Relaxed structures from a DFT study of these cases:
- tricarbonyl(1,3-cyclohexadiene)ruthenium adsorbed on a full inhibitor layer of bis(dimethylamino)dimethylsilane (bound by SiMe2(NMe2)2 → SiC4H12N* + C2H6N*; 1.1 per nm²) on bare TiN(100)
- the reaction [C2H6N]* + Ru(chd)(CO)3 → [C2H6N]Ru(chd)(CO)2* + CO (Ru(chd)(CO)3 = tricarbonyl(1,3-cyclohexadiene)ruthenium) at a full inhibitor layer of bis(dimethylamino)dimethylsilane (bound by SiMe2(NMe2)2 → SiC4H12N* + C2H6N*; 1.1 per nm²) on bare TiN(100)
- tricarbonyl(1,3-cyclohexadiene)ruthenium adsorbed on a full inhibitor layer of bis(dimethylamino)dimethylsilane (bound by SiMe2(NMe2)2 → SiC4H12N* + C2H6N*; 1.1 per nm²), less one molecule per cell, on bare TiN(100)
- the reaction [C2H6N]* + Ru(chd)(CO)3 → [C2H6N]Ru(chd)(CO)2* + CO (Ru(chd)(CO)3 = tricarbonyl(1,3-cyclohexadiene)ruthenium) at a full inhibitor layer of bis(dimethylamino)dimethylsilane (bound by SiMe2(NMe2)2 → SiC4H12N* + C2H6N*; 1.1 per nm²), less one molecule per cell, on bare TiN(100)
- the reaction Ru(chd)(CO)3 → Ru(chd)(CO)2* + CO* (Ru(chd)(CO)3 = tricarbonyl(1,3-cyclohexadiene)ruthenium) at a full inhibitor layer of bis(dimethylamino)dimethylsilane (bound by SiMe2(NMe2)2 → SiC4H12N* + C2H6N*; 1.1 per nm²), less one molecule per cell, on bare TiN(100)
- the reaction Ru(chd)(CO)3 → C9H7O3Ru* + H* (by C-H scission, on the surface's metal atoms; Ru(chd)(CO)3 = tricarbonyl(1,3-cyclohexadiene)ruthenium) at a full inhibitor layer of bis(dimethylamino)dimethylsilane (bound by SiMe2(NMe2)2 → SiC4H12N* + C2H6N*; 1.1 per nm²), less one molecule per cell, on bare TiN(100)

They can include metastable forms and reference structures, such as a clean host or a free molecule. Learned potentials proposed many of the starting structures, and made any amorphous part.

A slab (C14H26N82O2RuSiTi80), relaxed in r2SCAN+rVV10 with the first 80 atoms held:
206
Lattice="13.3585 0 0 0 13.3585 0 0 0 27.5" pbc="T T F"
N 0 0 6
N 6.679 0 6
Ti 4.676 0.668 6
Ti 11.355 0.668 6
N 2.672 1.336 6
N 9.351 1.336 6
Ti 0.668 2.004 6
Ti 7.347 2.004 6
N 5.343 2.672 6
N 12.023 2.672 6
Ti 3.34 3.34 6
Ti 10.019 3.34 6
N 1.336 4.008 6
N 8.015 4.008 6
Ti 6.011 4.676 6
Ti 12.691 4.676 6
N 4.008 5.343 6
N 10.687 5.343 6
Ti 2.004 6.011 6
Ti 8.683 6.011 6
N 0 6.679 6
N 6.679 6.679 6
Ti 4.676 7.347 6
Ti 11.355 7.347 6
N 2.672 8.015 6
N 9.351 8.015 6
Ti 0.668 8.683 6
Ti 7.347 8.683 6
N 5.343 9.351 6
N 12.023 9.351 6
Ti 3.34 10.019 6
Ti 10.019 10.019 6
N 1.336 10.687 6
N 8.015 10.687 6
Ti 6.011 11.355 6
Ti 12.691 11.355 6
N 4.008 12.023 6
N 10.687 12.023 6
Ti 2.004 12.691 6
Ti 8.683 12.691 6
Ti 0 0 8.112
Ti 6.679 0 8.112
N 4.676 0.668 8.112
N 11.355 0.668 8.112
Ti 2.672 1.336 8.112
Ti 9.351 1.336 8.112
N 0.668 2.004 8.112
N 7.347 2.004 8.112
Ti 5.343 2.672 8.112
Ti 12.023 2.672 8.112
N 3.34 3.34 8.112
N 10.019 3.34 8.112
Ti 1.336 4.008 8.112
Ti 8.015 4.008 8.112
N 6.011 4.676 8.112
N 12.691 4.676 8.112
Ti 4.008 5.343 8.112
Ti 10.687 5.343 8.112
N 2.004 6.011 8.112
N 8.683 6.011 8.112
Ti 0 6.679 8.112
Ti 6.679 6.679 8.112
N 4.676 7.347 8.112
N 11.355 7.347 8.112
Ti 2.672 8.015 8.112
Ti 9.351 8.015 8.112
N 0.668 8.683 8.112
N 7.347 8.683 8.112
Ti 5.343 9.351 8.112
Ti 12.023 9.351 8.112
N 3.34 10.019 8.112
N 10.019 10.019 8.112
Ti 1.336 10.687 8.112
Ti 8.015 10.687 8.112
N 6.011 11.355 8.112
N 12.691 11.355 8.112
Ti 4.008 12.023 8.112
Ti 10.687 12.023 8.112
N 2.004 12.691 8.112
N 8.683 12.691 8.112
Ti 4.693 0.665 10.197
Ti 11.355 0.667 10.21
N 2.679 1.331 10.246
N 9.351 1.334 10.237
Ti 0.67 1.999 10.222
Ti 7.333 1.987 10.235
N 5.343 2.667 10.225
N 12.023 2.671 10.236
Ti 3.347 3.326 10.223
Ti 10.023 3.342 10.211
N 1.336 4.008 10.236
N 8.018 4.009 10.229
Ti 6.008 4.671 10.221
Ti 12.688 4.677 10.212
N 10.687 5.345 10.234
N 4.005 5.35 10.225
Ti 2 6.016 10.211
Ti 8.685 6.022 10.212
N 0.001 6.679 10.236
N 6.681 6.685 10.235
Ti 11.361 7.346 10.219
Ti 4.685 7.37 10.214
N 2.673 8.016 10.221
N 9.346 8.019 10.235
Ti 0.674 8.681 10.216
Ti 7.321 8.703 10.23
N 12.021 9.353 10.236
Ti 3.364 10.016 10.224
Ti 10.005 10.021 10.214
N 1.34 10.686 10.236
Ti 12.689 11.355 10.212
N 10.68 12.023 10.239
Ti 2.013 12.693 10.232
N 13.357 13.356 10.238
N 5.343 9.356 10.288
N 8.011 10.685 10.26
Ti 6.017 11.349 10.291
N 4.017 12.025 10.259
Ti 8.654 12.684 10.253
N 6.674 13.352 10.27
Ti 2.584 1.356 12.238
Ti 9.378 1.359 12.226
Ti 12.034 2.672 12.23
Ti 5.361 2.787 12.233
Ti 1.335 4.022 12.224
Ti 8.041 4.017 12.209
Ti 10.689 5.341 12.225
Ti 3.983 5.357 12.201
Ti 6.688 6.672 12.241
Ti 13.357 6.677 12.229
Ti 2.655 8.013 12.228
Ti 9.363 8.008 12.219
Ti 12.027 9.352 12.224
Ti 1.314 10.688 12.221
Ti 10.679 12.026 12.23
Ti 13.347 13.344 12.23
N 7.355 2.026 12.343
N 4.673 7.323 12.316
N 7.347 8.661 12.347
N 3.32 10.016 12.33
N 10.042 10.006 12.329
Ti 8.019 10.647 12.309
Ti 3.983 11.942 12.259
N 11.361 0.67 12.382
N 0.666 2.005 12.399
N 10.027 3.344 12.388
N 3.328 3.351 12.368
N 6.014 4.69 12.369
N 12.69 4.68 12.384
N 1.997 6.012 12.378
N 8.692 6.012 12.358
N 11.355 7.346 12.385
N 0.657 8.683 12.38
N 6.002 11.35 12.449
N 12.685 11.352 12.383
N 2.001 12.688 12.399
N 8.709 12.691 12.419
Ti 6.806 13.348 12.362
Ti 5.307 9.294 12.467
N 4.645 0.705 12.763
Si 4.981 0.959 14.444
H 2.712 8.246 14.428
H 5.574 3.524 14.479
H 6.411 5.976 14.485
H 3.998 7.002 14.619
O 8.467 10.116 14.647
N 6.665 0.393 14.708
N 4.684 9.002 14.749
H 3.138 10.446 14.662
H 7.52 2.34 14.751
H 8.887 6.307 14.852
H 8.649 1.005 15.037
C 4.97 2.769 14.998
H 3.943 3.137 15.026
C 3.669 7.984 14.951
H 6.354 11.69 15.011
H 4.728 11.072 15.131
C 7.632 1.372 15.229
C 7.652 9.466 15.189
C 4.055 10.228 15.234
H 3.219 12.659 15.155
C 6.817 6.393 15.412
H 7.921 12.287 15.514
C 6.857 12.523 15.488
C 3.73 0.16 15.586
C 8.261 6.009 15.696
H 2.959 0.906 15.804
H 8.346 4.913 15.761
H 5.356 2.758 16.024
H 3.36 7.916 16.006
Ru 6.429 8.481 16.134
H 7.526 1.492 16.315
H 3.76 10.16 16.291
H 4.866 5.988 16.399
C 5.883 6.348 16.504
H 6.503 12.63 16.52
H 4.165 13.213 16.541
H 9.611 7.308 16.799
C 8.752 6.662 16.996
C 6.045 9.842 17.357
C 7.652 7.488 17.631
H 9.096 5.897 17.705
C 6.327 6.921 17.705
O 5.909 10.634 18.188
H 7.967 8.078 18.487
H 5.673 7.018 18.564
